Relaxed point defects in Ag2HgSnTe2Se2 (C2)

Each is one defect in a periodic cell, named by the atoms that it adds and removes. Nearby atoms may have rearranged, and its site needn't be the most stable one. Unless it was free, the lattice is the bulk crystal's, which may come from another functional.

One Ag vacancy (Ag11Hg6Se12Sn6Te12), relaxed in r2SCAN+rVV10:
47
Lattice="8.7594 0 8.8403 13.2927 6.1369 -0.1563 -26.5853 0 0.3127" pbc="T T T"
Te 6.576 4.529 -0.065
Te 2.316 4.441 -0.006
Hg 8.995 5.909 0.002
Hg 0 6.02 0
Te -11.456 4.698 0.226
Ag -17.692 0.137 0.264
Se -0.206 1.28 2.068
Se 4.482 1.419 2.125
Ag 2.056 2.681 2.171
Sn 6.589 2.892 2.18
Ag -15.504 2.971 2.218
Se -8.994 1.464 2.332
Se -4.394 1.459 2.291
Ag -6.688 2.833 2.261
Sn -11.123 2.943 2.345
Sn -2.213 2.861 2.298
Se -13.252 1.464 2.378
Se -17.794 1.526 2.482
Te 10.964 4.468 4.28
Hg -0.03 0.009 4.406
Ag 4.38 0.144 4.42
Te 2.074 4.445 4.351
Hg 4.38 6.047 4.42
Ag -4.47 0.082 4.535
Te 6.685 4.445 4.49
Te -6.781 4.487 4.486
Ag -13.356 0.082 4.618
Te -2.205 4.468 4.56
Hg -17.796 0.009 4.747
Te -11.045 4.487 4.667
Sn 10.973 2.861 6.542
Se 4.278 1.419 6.716
Se -0.032 1.526 6.671
Ag 6.703 2.681 6.669
Sn 2.17 2.892 6.66
Se 8.965 1.28 6.773
Se -8.832 1.464 6.821
Se -4.574 1.464 6.775
Sn -6.703 2.943 6.808
Se -13.432 1.459 6.862
Ag -11.138 2.833 6.892
Ag -2.322 2.971 6.935
Te 6.444 4.441 8.847
Hg -0.236 5.909 8.839
Ag -0.134 0.137 8.889
Te 2.183 4.529 8.905
Te -6.37 4.698 8.927
